Relaxed surfaces of Cd4STe3 (R3m)

Miller indices refer to the conventional cell with roughly a = 4.5 Å, c = 44.4 Å. A slab's termination, or an adsorbate's site, needn't be the most stable one. Unless it was free, the lattice is the bulk crystal's, which may come from another functional.

A (11-20) slab (20 Cd, 5 S and 15 Te atoms), relaxed in r2SCAN:
40
Lattice="7.8241 0 0 2.608 14.7715 0 0 0 23.4145" pbc="T T F"
Te 5.158 9.889 6.804
Te 7.782 13.783 6.848
Te 2.541 5.952 6.894
S 7.926 2.501 7.548
Cd 4.88 7.247 7.605
Cd 7.516 11.119 7.605
Cd 7.55 0.07 7.735
Cd 2.364 3.439 8.06
Cd 1.394 6.936 9.268
Cd 4.064 10.713 9.262
Cd 6.706 14.622 9.32
Te 6.553 5.998 9.432
Te 9.208 9.791 9.374
Te 4.086 13.553 9.437
S 4.05 2.408 9.636
Cd 6.584 3.156 9.591
S 7.941 2.412 11.707
Cd 2.661 3.124 11.707
Te 2.593 5.995 11.707
Cd 5.247 7.011 11.707
Te 5.264 9.838 11.707
Cd 7.946 10.776 11.707
Te 7.943 13.63 11.707
Cd 2.775 14.613 11.707
S 4.05 2.408 13.778
Cd 6.584 3.156 13.823
Te 6.553 5.998 13.982
Te 9.208 9.791 14.04
Te 4.086 13.553 13.978
Cd 1.394 6.936 14.146
Cd 6.706 14.622 14.094
Cd 4.064 10.713 14.152
Cd 2.364 3.439 15.354
Cd 7.55 0.07 15.679
Cd 4.88 7.247 15.81
Cd 7.516 11.119 15.809
S 7.926 2.501 15.867
Te 2.541 5.952 16.52
Te 5.158 9.889 16.61
Te 7.782 13.783 16.567

A (1 0 -1 16) slab (20 Cd, 5 S and 15 Te atoms), relaxed in r2SCAN with the first 8 atoms held:
40
Lattice="4.5172 0 0 0 25.5639 0 0 0 23.8481" pbc="T T F"
Cd 0 6.372 11.711
Te 2.259 4.707 11.806
S 2.259 11.035 11.895
Te 2.259 23.781 11.945
Cd 0 25.446 11.851
Cd 0 18.956 11.991
Cd 0 12.461 12.137
Te 2.259 17.294 12.082
Te 2.259 23.541 7.015
Te 2.259 17.054 7.121
Te 2.259 10.594 7.248
S 2.259 5.121 7.629
Cd 0 24.931 7.768
Cd 0 18.421 7.901
Cd 0 11.973 8.015
Cd 0 6.117 8.21
Cd 2.259 3.257 9.33
Te 0 1.539 9.482
Cd 2.259 22.258 9.517
Cd 2.259 15.793 9.639
Te 0 20.547 9.678
S 0 8.071 9.821
Cd 2.259 9.431 9.821
Te 0 14.08 9.809
Te 0 8.002 14.038
Te 0 1.574 14.119
Cd 2.259 9.702 14.107
S 0 14.12 14.105
Cd 2.259 3.282 14.298
Cd 2.259 15.451 14.267
Te 0 20.475 14.385
Cd 2.259 22.206 14.419
Cd 0 18.03 15.807
Cd 0 5.977 15.911
Cd 0 12.34 15.855
Cd 0 25.051 15.935
S 2.259 16.973 16.286
Te 2.259 11 16.63
Te 2.259 4.635 16.756
Te 2.259 23.718 16.789

A (11-23) slab (20 Cd, 5 S and 15 Te atoms), relaxed in r2SCAN with the first 16 atoms held:
40
Lattice="7.8241 0 0 -1.304 14.9431 0 0 0 25.1163" pbc="T T F"
Te 2.608 5.233 10.488
Cd 5.216 6.255 10.644
Te 5.216 9.049 11.071
Cd 0 10.075 11.228
Te 0 12.868 11.655
Cd 2.608 13.896 11.812
S 3.912 1.467 12.197
Cd 6.52 2.087 12.292
Te 6.52 4.892 12.721
Cd 1.304 5.914 12.877
Te 1.304 8.707 13.304
Cd 3.912 9.734 13.461
Te 3.912 12.527 13.888
Cd 6.52 13.554 14.045
S 0 1.126 14.43
Cd 2.608 1.746 14.524
Te -0.148 13.63 6.79
Cd 2.087 14.688 7.772
S 3.981 2.132 8.124
Te 6.357 5.627 8.131
Te 1.006 9.544 8.614
Cd 6.236 2.934 8.794
Cd 0.869 6.814 8.983
Cd -1.155 14.063 9.257
Te 3.928 13.215 9.405
Cd 3.409 10.5 9.479
Cd 2.538 2.393 10.148
S 0.058 1.617 10.194
Te 2.545 4.608 15.06
Cd 5.275 5.407 15.186
Te 5.443 8.3 15.418
Cd 0.229 9.65 15.785
Cd 2.165 13.443 15.822
Cd 6.112 1.845 16.088
Te -0.232 12.303 16.444
S 3.873 0.845 16.494
Cd 0.736 5.513 16.957
Cd 3.373 8.187 17.045
Te 6.232 4.206 17.562
Te 0.99 8.062 18.142

A (1 0 -1 10) slab (16 Cd, 4 S and 12 Te atoms), relaxed in r2SCAN with the first 13 atoms held:
32
Lattice="4.5172 0 0 0 19.7038 0 0 0 25.0893" pbc="T T F"
Cd 2.259 15.926 10.454
Cd 0 5.811 10.686
Te 0 0.929 11.517
Te 2.259 10.528 11.74
Cd 2.259 2.571 11.806
Cd 0 12.166 12.034
S 0 7.068 13.056
Te 2.259 16.873 13.096
Cd 0 18.515 13.387
Cd 2.259 8.4 13.618
Te 2.259 3.518 14.45
Cd 0 5.16 14.739
Te 0 13.117 14.673
Te 2.259 11.311 7.025
S 0 2.071 7.678
Cd 0 12.442 8.051
Cd 2.259 2.895 8.366
Te 2.259 17.836 8.418
Te 0 7.644 8.617
Cd 0 19.443 8.762
Cd 2.259 9.232 8.977
Te 0 14.249 10.199
S 2.259 4.564 10.356
Cd 2.259 14.819 15.075
Cd 0 10.588 15.682
Cd 2.259 1.191 15.796
S 2.259 9.435 16.037
Te 0 19.404 16.256
Cd 2.259 7.194 17.178
Cd 0 16.879 17.42
Te 0 5.74 17.59
Te 2.259 15.42 17.876
